Relaxed structures from a DFT study of these cases:
- an O vacancy with added F near the interface of amorphous Al2O3 on amorphous InGaZn4O7
- an O vacancy near the interface of amorphous Al2O3 on amorphous InGaZn4O7

They can include metastable forms and reference structures, such as a clean host or a free molecule. Learned potentials proposed many of the starting structures, and made any amorphous part.

A periodic cell (Al52FGa11In11O154Zn44, net moment 1 μB), relaxed in r2SCAN:
273
Lattice="11 0 0 0 11 0 0 0 25.5228" pbc="T T T"
Al 3.621 1.349 0.033
Zn 3.563 4.388 0.05
Zn 0.554 1.329 0.201
O 5.511 3.882 0.16
O 8.561 7.75 0.169
Al 10.677 4.574 0.347
Zn 2.239 6.963 0.38
Zn 5.085 8.628 0.384
Ga 6.638 0.491 0.517
Zn 10.51 7.894 0.45
O 7.003 9.722 0.585
In 7.557 5.806 0.67
O 3.202 8.841 0.784
Zn 8.613 2.296 1.421
O 2.988 5.595 1.439
O 6.001 7.195 1.427
O 3.957 1.863 1.691
O 10.417 1.542 1.817
O 6.872 1.352 2.123
O 7.748 3.969 2.051
O 10.85 4.46 2.134
O 0.873 7.594 2.088
In 7.743 8.439 2.131
In 5.698 3.184 2.276
Zn 4.462 6.504 2.389
O 8.67 6.573 2.542
Zn 1.352 5.679 2.587
Zn 2.371 8.88 2.624
Zn 10.691 10.884 2.774
Ga 3.06 0.95 3.04
O 9.544 9.333 2.979
O 1.672 10.672 3.016
Zn 0.326 2.763 3.166
O 4.868 4.86 3.326
Zn 10.506 7.667 3.534
In 8.937 4.802 3.63
O 3.801 7.901 3.623
O 6.966 9.579 3.671
O 2.156 2.41 3.803
O 4.406 10.968 3.815
Zn 6.333 0.612 3.858
O 5.488 2.483 4.394
Zn 5.255 8.974 4.431
O 1.942 5.463 4.454
Ga 8.666 10.002 4.634
O 10.188 3.351 4.702
In 3.415 3.837 4.676
O 10.302 0.157 4.786
Zn 5.755 5.75 4.821
O 0.965 8.407 4.846
O 9.946 6.338 5.025
Zn 2.624 7.279 5.082
Zn 1.103 10.368 5.071
O 7.571 5.005 5.274
O 7.681 0.425 5.379
O 6.38 7.387 5.555
Zn 4.32 0.561 5.684
In 0.359 4.823 5.755
Zn 9.444 1.583 5.895
Ga 8.158 6.857 5.912
O 8.933 8.667 5.892
O 4.661 4.664 6.087
O 2.458 0.23 6.17
In 6.466 3.243 6.165
O 5.044 9.76 6.216
O 1.848 3.562 6.643
In 10.816 8.008 6.592
O 3.293 7.7 6.841
Zn 6.646 10.77 6.92
Zn 1.509 1.638 6.978
O 5.424 1.452 7.061
O 8.221 2.482 7.137
Zn 5.355 8.104 7.189
O 0.581 6.187 7.426
Zn 2.89 9.605 7.376
O 10.716 1.465 7.599
O 0.875 9.416 7.629
O 8.692 6.825 7.753
Zn 4.672 5.095 7.963
O 6.245 4.024 8.216
Zn 2.327 6.824 8.234
Zn 9.707 2.873 8.522
Ga 1.965 3.816 8.495
O 5.588 6.737 8.529
O 6.757 9.601 8.461
Zn 4.231 1.2 8.565
Zn 0.067 10.833 8.638
Zn 6.993 2.315 8.744
Zn 7.301 5.604 8.814
O 2.567 2.116 8.916
Zn 10.241 5.731 8.9
O 3.886 10.3 8.951
O 3.109 5.107 9.116
In 8.387 8.489 9.103
O 0.398 4.015 9.408
O 8.798 4.475 9.353
O 9.512 10.141 9.706
O 5.682 1.429 9.94
O 2.442 7.658 9.924
O 8.546 2.047 10.067
Zn 5.698 10.289 10.067
O 10.43 7.145 10.237
Zn 5.572 7.456 10.272
O 1.16 10.975 10.284
O 7.506 7.099 10.44
In 2.824 9.608 10.666
Ga 8.543 0.375 10.81
In 2.145 1.699 10.989
Ga 1.067 7.264 11.05
Ga 8.422 3.69 11.078
Zn 3.312 5.055 11.114
O 4.755 8.803 11.279
Ga 5.419 2.509 11.386
O 6.592 3.969 11.353
Zn 0.371 4.402 11.354
Zn 10.773 9.998 11.411
O 7.136 10.406 11.38
O 3.718 3.217 11.561
Zn 8.984 6.976 11.715
O 3.5 0.303 11.804
O 9.584 4.962 11.849
F 4.907 6.075 12.006
O 1.185 8.811 12.035
O 1.694 5.77 12.056
O 9.74 0.425 12.201
O 0.713 2.675 12.157
O 9.402 8.66 12.651
Zn 6.631 5.244 12.817
O 8.437 2.668 12.877
Zn 4.745 8.017 13.036
Zn 7.772 9.628 13.026
O 5.628 1.648 13.127
Ga 10.167 1.993 13.122
Al 4.12 0.542 13.406
O 8.027 6.272 13.634
Zn 0.015 8.597 13.686
Zn 9.705 5.314 13.792
O 3.043 7.533 13.87
Zn 4.298 3.262 14.041
Al 2.015 6.078 14.028
Ga 7.11 2.411 14.12
Zn 1.558 2.7 14.14
O 6.356 8.345 14.115
O 2.725 4.435 14.225
O 0.233 6.688 14.227
O 3.175 1.657 14.279
O 6.183 4.078 14.339
O 4.242 9.98 14.32
O 0.189 1.254 14.409
O 10.525 3.739 14.392
O 7.214 10.666 14.609
O 1.248 9.632 14.822
Al 2.858 8.922 14.948
Al 7.58 7.342 14.997
Al 5.799 9.79 15.275
Al 0.374 0.006 15.545
O 7.804 1.904 15.767
O 9.065 7.826 15.853
Al 8.145 0.197 15.982
O 4.343 5.694 16.007
O 1.827 6.02 15.981
O 9.722 10.423 15.952
O 4.585 3.244 16.139
Al 10.755 3.775 16.113
Al 2.962 4.434 16.141
Al 5.895 4.785 16.061
Al 0.189 6.723 16.059
O 6.809 6.388 16.23
O 1.491 3.256 16.254
O 5.323 0.162 16.557
O 10.112 5.424 16.591
O 3.195 8.429 16.59
O 6.398 8.914 16.703
O 7.398 4.167 16.979
Al 9.744 8.975 16.978
O 0.915 0.532 17.053
Al 4.832 1.79 17.103
O 0.346 8.206 17.069
O 9.848 2.865 17.247
Al 3.511 6.485 17.412
Al 1.617 1.998 17.53
Al 7.957 2.542 17.533
Al 8.553 5.377 17.545
O 7.742 0.035 17.726
Al 6.419 7.465 17.801
Al 1.935 8.664 17.838
O 3.285 1.538 17.94
O 3.063 4.723 17.928
Al 6.088 10.26 17.993
O 6.161 2.344 18.196
O 5.026 6.55 18.433
O 7.784 6.61 18.568
O 2.425 7.2 18.625
O 9.478 9.439 18.672
O 2.228 10.047 18.845
O 1.09 2.938 18.924
O 8.776 1.914 19.107
Al 10.196 3.078 19.109
O 9.172 4.583 19.094
O 5.968 8.823 19.074
Al 8.943 0.151 19.25
O 5.098 0.147 19.335
Al 3.336 0.356 19.264
Al 2.506 4.184 19.49
Al 5.74 3.094 19.72
O 6.455 4.689 20.049
O 3.94 3.098 20.101
O 1.129 5.297 20.065
Al 5.19 5.926 20.081
O 0.73 8.416 20.139
Al 10.002 8.506 20.066
Al 8.182 5.626 20.157
O 10.675 0.262 20.261
Al 2.021 6.962 20.335
Al 1.183 10.149 20.428
O 9.342 6.993 20.468
O 3.565 5.575 20.631
Al 5.034 8.64 20.573
O 7.754 10.801 20.556
O 2.446 0.428 20.799
Al 6.109 0.346 20.889
O 10.527 3.036 20.945
O 3.304 8.334 20.978
O 5.908 2.074 21.151
O 5.855 7.155 21.185
Al 0.564 4.371 21.426
O 9.522 9.19 21.645
Al 10.74 1.435 21.674
O 5.291 9.978 21.664
Al 4.256 2.63 21.849
O 2.181 3.763 22.039
O 8.365 5.549 22.025
O 1.827 6.639 22.141
Al 9.027 7.296 22.194
Al 8.405 10.481 22.23
O 0.947 10.069 22.364
O 9.229 1.128 22.523
Al 3.281 5.333 22.511
Al 2.347 0.319 22.593
O 3.963 1.145 22.773
O 4.711 4.085 22.807
Al 2.969 8.067 22.754
O 1.064 1.618 22.935
O 6.831 0.322 22.98
O 10.78 4.817 22.964
O 7.629 7.943 23.002
Al 5.973 7.217 23.086
O 4.209 6.827 23.156
Al 8.948 4.58 23.343
O 10.434 7.494 23.278
O 7.546 3.377 23.391
Al 10.614 9.309 23.385
Al 5.065 10.553 23.393
O 3.254 9.84 23.489
Al 7.892 1.659 23.551
Al 0.816 6.355 23.666
Al 1.642 3.265 23.774
O 8.961 9.948 23.898
Al 6.034 4.215 23.999
O 2.275 5.089 24.088
O 5.751 8.863 24.098
O 6.535 5.878 24.204
O 1.937 7.86 24.232
Al 7.7 8.884 24.562
O 3.025 2.738 24.748
Al 2.117 9.565 25.017
O 5.047 0.405 25.082
O 0.394 3.158 25.103
O 9.07 4.728 25.122
O 0.294 9.534 25.096
O 8.005 1.469 25.275
O 0.338 6.142 25.43
O 2.175 0.322 25.488

A periodic cell (Al52FGa11In11O154Zn44, charge +1), relaxed in r2SCAN:
273
Lattice="11 0 0 0 11 0 0 0 25.5228" pbc="T T T"
O 2.17 0.304 0.012
Al 3.611 1.337 0.038
Zn 3.552 4.377 0.038
Zn 0.546 1.317 0.192
O 5.499 3.868 0.155
O 8.559 7.75 0.187
Zn 2.27 6.934 0.343
Al 10.673 4.573 0.359
Zn 10.519 7.894 0.433
Zn 5.086 8.636 0.387
Ga 6.654 0.493 0.486
O 7.001 9.723 0.592
In 7.56 5.827 0.659
O 3.2 8.819 0.791
Zn 8.62 2.307 1.408
O 2.984 5.584 1.446
O 6.014 7.204 1.456
O 3.945 1.857 1.697
O 10.421 1.558 1.839
O 6.881 1.355 2.097
O 7.754 3.987 2.057
O 0.86 7.6 2.108
In 7.753 8.466 2.136
In 5.694 3.173 2.216
O 10.838 4.472 2.162
Zn 4.45 6.513 2.37
Zn 1.347 5.71 2.578
O 8.696 6.617 2.59
Zn 2.354 8.889 2.614
Zn 10.71 10.901 2.798
Ga 3.047 0.939 3.039
O 9.535 9.377 2.991
O 1.663 10.669 3.059
Zn 0.329 2.764 3.175
O 4.866 4.852 3.297
Zn 10.474 7.688 3.527
In 8.966 4.816 3.616
O 3.796 7.901 3.619
O 6.969 9.607 3.689
Zn 6.3 0.567 3.789
O 2.157 2.416 3.808
O 4.379 10.941 3.814
O 5.449 2.434 4.292
Zn 5.254 8.957 4.415
O 1.965 5.47 4.454
In 3.422 3.843 4.634
Ga 8.669 10.054 4.64
O 10.203 3.364 4.734
Zn 5.817 5.725 4.729
O 10.296 0.192 4.812
O 0.927 8.394 4.857
O 9.938 6.324 5.056
Zn 2.604 7.326 5.073
O 7.579 4.952 5.25
Zn 1.054 10.353 5.175
O 7.694 0.525 5.37
O 6.372 7.343 5.541
Zn 4.305 0.528 5.688
In 0.38 4.845 5.755
Zn 9.44 1.648 5.922
Ga 8.15 6.862 5.917
O 8.911 8.676 5.855
In 6.497 3.104 5.978
O 4.807 4.524 6.026
O 2.459 0.255 6.207
O 5.149 9.806 6.173
O 1.857 3.593 6.63
In 10.768 7.987 6.6
O 3.296 7.748 6.825
Zn 6.695 10.835 6.934
O 5.414 1.501 7.034
Zn 1.52 1.677 7.009
O 8.123 2.607 7.184
Zn 5.41 8.23 7.2
O 0.583 6.195 7.419
Zn 2.805 9.609 7.437
O 0.779 9.535 7.485
O 10.686 1.544 7.58
Zn 4.723 5.31 7.708
O 8.715 6.855 7.745
Zn 2.34 6.835 8.224
O 6.827 9.611 8.434
Ga 1.995 3.874 8.494
O 5.622 6.84 8.48
Zn 4.247 1.205 8.57
Zn 9.721 2.903 8.586
Zn 0.067 10.897 8.644
Zn 6.936 2.498 8.786
O 5.904 4.169 8.831
O 2.591 2.163 8.895
Zn 7.281 5.672 8.927
Zn 10.233 5.741 8.938
O 3.896 10.301 8.922
O 3.202 5.156 8.956
In 8.457 8.503 9.156
O 8.751 4.485 9.345
O 0.409 4.064 9.387
O 9.539 10.194 9.693
O 2.292 7.798 9.82
O 5.75 1.344 9.904
Zn 5.734 10.252 10.036
O 8.542 2.07 10.07
O 10.375 7.227 10.191
O 1.198 0.042 10.254
Zn 4.586 4.51 10.316
Zn 5.572 7.481 10.274
O 7.506 7.119 10.437
In 2.829 9.639 10.679
Ga 8.549 0.392 10.81
In 2.211 1.747 11.005
Ga 1.039 7.3 11.048
Ga 8.424 3.678 11.125
O 4.737 8.808 11.274
Zn 0.459 4.438 11.379
Zn 10.816 10.066 11.425
O 7.162 10.384 11.369
Ga 5.511 2.223 11.486
O 3.881 3.128 11.466
O 6.577 3.827 11.459
Zn 8.984 6.969 11.74
O 3.568 0.32 11.798
O 9.59 4.959 11.826
F 5.077 6.042 11.821
O 1.192 8.867 12.03
O 0.73 2.682 12.132
O 1.495 5.874 12.121
O 9.751 0.453 12.188
O 9.408 8.664 12.635
O 8.448 2.652 12.905
Zn 6.647 5.211 12.855
Zn 4.73 7.968 13.022
Zn 7.776 9.611 13.039
Ga 10.191 2.009 13.133
O 5.694 1.505 13.212
Al 4.116 0.508 13.444
O 8.04 6.263 13.634
Zn 0.012 8.599 13.69
Zn 9.757 5.343 13.78
Al 1.975 6.076 13.933
O 3.041 7.518 13.855
Zn 4.288 3.307 14.021
Zn 1.555 2.721 14.15
O 6.333 8.312 14.1
O 3.186 1.699 14.215
Ga 7.13 2.397 14.163
O 2.704 4.444 14.212
O 6.173 4.043 14.348
O 0.207 6.718 14.29
O 4.222 9.957 14.338
O 0.223 1.238 14.389
O 10.526 3.733 14.386
O 7.235 10.601 14.638
O 1.25 9.62 14.828
Al 7.562 7.329 15.003
Al 2.849 8.886 14.956
Al 5.785 9.765 15.278
Al 0.387 0.002 15.548
O 7.81 1.868 15.793
O 9.002 7.864 15.876
Al 8.148 0.162 16.005
O 4.351 5.688 16.006
O 1.845 6.014 15.999
O 9.741 10.43 15.974
O 4.579 3.234 16.138
Al 10.747 3.776 16.114
Al 2.95 4.449 16.129
Al 5.883 4.761 16.079
Al 0.225 6.703 16.101
O 1.485 3.26 16.25
O 6.824 6.354 16.242
O 5.321 0.158 16.55
O 10.101 5.424 16.592
O 3.186 8.408 16.6
O 6.323 8.876 16.708
O 0.942 0.532 17.046
O 7.393 4.143 16.979
Al 9.741 8.972 16.989
Al 4.835 1.785 17.108
O 0.338 8.194 17.087
O 9.85 2.858 17.246
Al 3.501 6.481 17.407
Al 1.622 2.005 17.527
Al 7.962 2.533 17.544
Al 8.53 5.377 17.535
O 7.728 10.979 17.738
Al 6.408 7.447 17.814
Al 1.93 8.654 17.849
O 3.287 1.541 17.946
O 3.064 4.713 17.926
Al 6.064 10.232 17.987
O 6.162 2.329 18.209
O 5.015 6.537 18.442
O 7.772 6.596 18.584
O 2.42 7.19 18.635
O 9.486 9.425 18.688
O 1.088 2.933 18.927
O 2.217 10.038 18.854
O 8.782 1.887 19.1
Al 10.194 3.067 19.106
O 9.158 4.564 19.088
O 5.973 8.809 19.093
O 5.08 0.126 19.328
Al 8.935 0.126 19.255
Al 3.32 0.352 19.262
Al 2.502 4.176 19.482
Al 5.732 3.085 19.729
O 3.932 3.094 20.111
O 6.447 4.678 20.065
O 1.128 5.285 20.073
Al 5.184 5.918 20.089
Al 10.004 8.488 20.077
Al 8.18 5.61 20.158
O 0.73 8.402 20.16
O 10.672 0.246 20.275
Al 2.018 6.951 20.343
Al 1.179 10.138 20.434
O 9.344 6.974 20.479
O 3.561 5.57 20.646
Al 5.031 8.632 20.583
O 7.747 10.793 20.569
O 2.441 0.424 20.806
Al 6.095 0.332 20.86
O 10.521 3.026 20.949
O 3.301 8.329 20.991
O 5.895 2.054 21.158
O 5.845 7.145 21.203
Al 0.562 4.357 21.429
Al 10.734 1.425 21.675
O 9.516 9.173 21.658
O 5.289 9.978 21.671
Al 4.244 2.62 21.855
O 8.361 5.537 22.037
O 2.176 3.752 22.06
O 1.821 6.628 22.152
Al 9.02 7.284 22.2
Al 8.397 10.472 22.238
O 0.949 10.054 22.375
O 9.225 1.118 22.525
Al 3.275 5.327 22.515
Al 2.341 0.311 22.596
O 3.951 1.141 22.793
O 4.703 4.075 22.819
Al 2.962 8.063 22.759
O 6.831 0.31 23.017
O 1.05 1.604 22.955
O 10.784 4.798 22.979
O 7.624 7.925 23.019
Al 5.963 7.211 23.093
O 4.198 6.822 23.178
Al 8.952 4.569 23.348
O 10.422 7.48 23.298
O 7.545 3.374 23.402
Al 10.608 9.3 23.383
Al 5.063 10.558 23.394
Al 7.893 1.655 23.546
O 3.252 9.837 23.506
Al 0.806 6.345 23.668
Al 1.624 3.255 23.781
O 8.959 9.938 23.908
Al 6.033 4.21 23.994
O 2.271 5.086 24.105
O 5.75 8.859 24.108
O 6.52 5.874 24.227
O 1.923 7.859 24.235
Al 7.695 8.879 24.562
O 3 2.724 24.765
Al 2.113 9.558 25.022
O 5.043 0.4 25.095
O 0.383 3.152 25.127
O 9.067 4.73 25.135
O 0.288 9.535 25.103
O 8.031 1.472 25.272
O 0.342 6.136 25.448

A periodic cell (Al52FGa11In11O154Zn44, charge +1), relaxed in r2SCAN:
273
Lattice="11 0 0 0 11 0 0 0 25.5228" pbc="T T T"
O 2.179 0.32 0.009
Al 3.62 1.353 0.044
Zn 3.569 4.39 0.045
Zn 0.552 1.329 0.187
O 5.518 3.892 0.168
O 8.56 7.755 0.176
Al 10.679 4.582 0.348
Zn 2.268 6.945 0.341
Zn 10.518 7.903 0.429
Zn 5.088 8.638 0.379
Ga 6.644 0.501 0.513
O 7.002 9.731 0.586
In 7.558 5.82 0.656
O 3.205 8.831 0.784
Zn 8.618 2.312 1.411
O 2.991 5.598 1.442
O 6.01 7.2 1.434
O 3.959 1.876 1.703
O 10.422 1.56 1.826
O 6.877 1.364 2.124
O 7.759 3.987 2.059
O 10.846 4.474 2.141
O 0.861 7.606 2.094
In 7.743 8.454 2.125
In 5.707 3.194 2.265
Zn 4.461 6.518 2.379
Zn 1.347 5.707 2.569
O 8.697 6.606 2.575
Zn 2.358 8.884 2.608
Zn 10.689 10.898 2.773
Ga 3.054 0.953 3.038
O 9.534 9.36 2.977
O 1.666 10.677 3.033
Zn 0.329 2.779 3.161
O 4.873 4.873 3.318
Zn 10.476 7.671 3.517
In 8.942 4.817 3.633
O 3.793 7.908 3.62
O 6.953 9.583 3.668
O 2.156 2.419 3.809
O 4.397 10.981 3.826
Zn 6.319 0.618 3.851
O 5.487 2.502 4.384
O 1.944 5.465 4.441
Zn 5.251 8.97 4.429
In 3.425 3.845 4.643
Ga 8.652 10.009 4.624
O 10.199 3.372 4.705
O 10.292 0.168 4.792
Zn 5.748 5.751 4.82
O 0.942 8.399 4.846
O 9.949 6.328 5.048
Zn 2.613 7.294 5.071
Zn 1.082 10.356 5.079
O 7.567 5.011 5.274
O 7.667 0.427 5.378
O 6.365 7.382 5.564
Zn 4.299 0.536 5.698
In 0.371 4.832 5.742
Zn 9.431 1.568 5.911
Ga 8.142 6.859 5.917
O 8.921 8.659 5.861
O 4.641 4.662 6.079
O 2.437 0.22 6.181
In 6.454 3.239 6.161
O 5.041 9.751 6.212
O 1.815 3.563 6.646
In 10.788 7.988 6.584
O 3.27 7.703 6.836
Zn 6.635 10.766 6.917
Zn 1.499 1.633 6.989
O 5.405 1.45 7.051
O 8.21 2.485 7.131
Zn 5.342 8.112 7.2
O 0.569 6.173 7.422
Zn 2.85 9.595 7.393
O 10.702 1.467 7.603
O 0.832 9.411 7.61
O 8.697 6.85 7.753
Zn 4.661 5.095 7.957
O 6.236 4.029 8.199
Zn 2.315 6.817 8.228
Zn 9.696 2.867 8.534
Ga 1.949 3.813 8.496
O 5.576 6.734 8.527
O 6.747 9.592 8.453
Zn 4.222 1.194 8.567
Zn 0.052 10.829 8.64
Zn 6.982 2.327 8.746
Zn 7.29 5.608 8.821
O 2.549 2.109 8.895
Zn 10.227 5.731 8.911
O 3.868 10.294 8.944
O 3.095 5.108 9.101
In 8.373 8.493 9.134
O 8.784 4.474 9.344
O 0.381 4.017 9.401
O 9.499 10.148 9.697
O 5.675 1.427 9.932
O 2.413 7.666 9.905
O 8.53 2.049 10.062
Zn 5.684 10.284 10.065
O 10.408 7.158 10.228
Zn 5.556 7.443 10.277
O 1.151 10.974 10.274
O 7.493 7.087 10.436
In 2.813 9.604 10.671
Ga 8.53 0.379 10.811
In 2.136 1.694 10.985
Ga 1.046 7.272 11.043
Ga 8.408 3.689 11.082
Zn 3.296 5.053 11.114
O 6.576 3.974 11.34
O 4.743 8.798 11.272
Ga 5.405 2.51 11.38
Zn 0.36 4.4 11.357
Zn 10.764 10.009 11.421
O 7.135 10.384 11.361
O 3.698 3.209 11.507
Zn 8.968 6.974 11.728
O 3.499 0.302 11.791
O 9.573 4.963 11.84
O 1.679 5.772 12.033
F 4.895 6.074 11.981
O 1.176 8.816 12.028
O 0.705 2.675 12.143
O 9.73 0.438 12.193
O 9.396 8.67 12.635
Zn 6.614 5.241 12.818
O 8.424 2.671 12.864
Zn 4.739 8.024 13.041
Zn 7.762 9.629 13.028
O 5.622 1.65 13.111
Ga 10.159 2.004 13.127
Al 4.118 0.538 13.396
O 8.018 6.275 13.619
Zn 0.002 8.598 13.687
Zn 9.693 5.309 13.791
O 3.033 7.533 13.857
Al 2.004 6.079 14.027
Ga 7.103 2.41 14.116
Zn 1.556 2.696 14.139
Zn 4.298 3.257 14.073
O 6.357 8.35 14.106
O 2.721 4.434 14.208
O 0.217 6.685 14.205
O 3.173 1.657 14.262
O 6.177 4.077 14.337
O 4.238 9.976 14.311
O 0.194 1.244 14.39
O 10.508 3.725 14.381
O 7.205 10.677 14.6
O 1.24 9.627 14.815
Al 2.851 8.918 14.945
Al 7.577 7.343 14.993
Al 5.794 9.796 15.275
Al 0.368 0.004 15.539
O 7.802 1.908 15.759
O 9.076 7.822 15.836
O 9.714 10.421 15.941
Al 8.14 0.201 15.977
O 4.333 5.698 16.001
O 1.804 6.016 15.958
Al 0.166 6.728 16.044
O 4.58 3.246 16.142
Al 10.745 3.77 16.106
Al 2.945 4.447 16.137
Al 5.889 4.789 16.065
O 1.484 3.256 16.242
O 6.8 6.392 16.221
O 5.319 0.163 16.553
O 10.099 5.418 16.573
O 3.192 8.424 16.585
O 6.413 8.919 16.696
O 0.909 0.534 17.044
O 7.392 4.168 16.98
Al 9.74 8.976 16.974
Al 4.829 1.792 17.108
O 0.341 8.204 17.063
O 9.841 2.864 17.245
Al 3.52 6.49 17.417
Al 1.611 1.999 17.524
Al 7.952 2.539 17.534
Al 8.555 5.37 17.547
O 7.739 0.049 17.722
Al 6.424 7.468 17.798
Al 1.93 8.662 17.835
O 3.28 1.541 17.936
O 3.052 4.732 17.921
Al 6.089 10.263 17.989
O 6.157 2.346 18.198
O 5.034 6.546 18.43
O 7.79 6.612 18.56
O 2.428 7.203 18.625
O 9.472 9.442 18.667
O 2.223 10.048 18.839
O 1.087 2.942 18.917
O 8.774 1.92 19.111
Al 10.195 3.079 19.11
O 9.177 4.586 19.095
O 5.963 8.825 19.067
Al 8.942 0.157 19.25
O 5.093 0.148 19.328
Al 3.33 0.356 19.257
Al 2.502 4.186 19.481
Al 5.739 3.102 19.721
O 3.937 3.109 20.099
O 6.457 4.696 20.053
O 1.132 5.297 20.068
Al 5.192 5.933 20.084
O 0.726 8.417 20.137
Al 9.998 8.512 20.064
Al 8.184 5.629 20.156
O 10.672 0.262 20.261
Al 2.021 6.964 20.334
Al 1.182 10.15 20.423
O 9.335 7 20.469
O 3.567 5.584 20.635
Al 5.032 8.649 20.571
O 7.75 10.806 20.556
O 2.444 0.433 20.794
Al 6.104 0.353 20.876
O 10.532 3.037 20.947
O 3.301 8.344 20.979
O 5.902 2.078 21.151
O 5.853 7.165 21.187
Al 0.568 4.371 21.428
O 9.522 9.194 21.648
Al 10.741 1.435 21.675
O 5.29 9.989 21.664
Al 4.25 2.637 21.848
O 8.368 5.552 22.028
O 2.184 3.765 22.05
O 1.825 6.643 22.143
Al 9.025 7.301 22.194
Al 8.401 10.486 22.23
O 0.951 10.07 22.36
O 9.229 1.131 22.524
Al 3.282 5.342 22.511
Al 2.348 0.323 22.586
O 3.959 1.153 22.777
O 4.71 4.09 22.814
Al 2.966 8.078 22.751
O 1.062 1.616 22.947
O 6.831 0.327 22.993
O 10.785 4.817 22.971
O 7.628 7.944 23.007
Al 5.969 7.226 23.084
O 4.205 6.838 23.162
Al 8.953 4.582 23.342
O 10.429 7.498 23.286
O 7.549 3.382 23.398
Al 10.613 9.317 23.378
Al 5.065 10.569 23.392
O 3.253 9.852 23.498
Al 7.895 1.663 23.551
Al 0.81 6.36 23.661
Al 1.641 3.267 23.779
O 8.96 9.953 23.901
Al 6.037 4.221 23.997
O 2.279 5.098 24.098
O 5.752 8.873 24.099
O 6.529 5.885 24.21
O 1.929 7.872 24.229
Al 7.699 8.892 24.558
O 3.019 2.739 24.761
Al 2.118 9.572 25.02
O 5.048 0.415 25.091
O 0.392 3.162 25.112
O 9.07 4.735 25.128
O 0.293 9.55 25.094
O 8.014 1.477 25.278
O 0.344 6.148 25.435
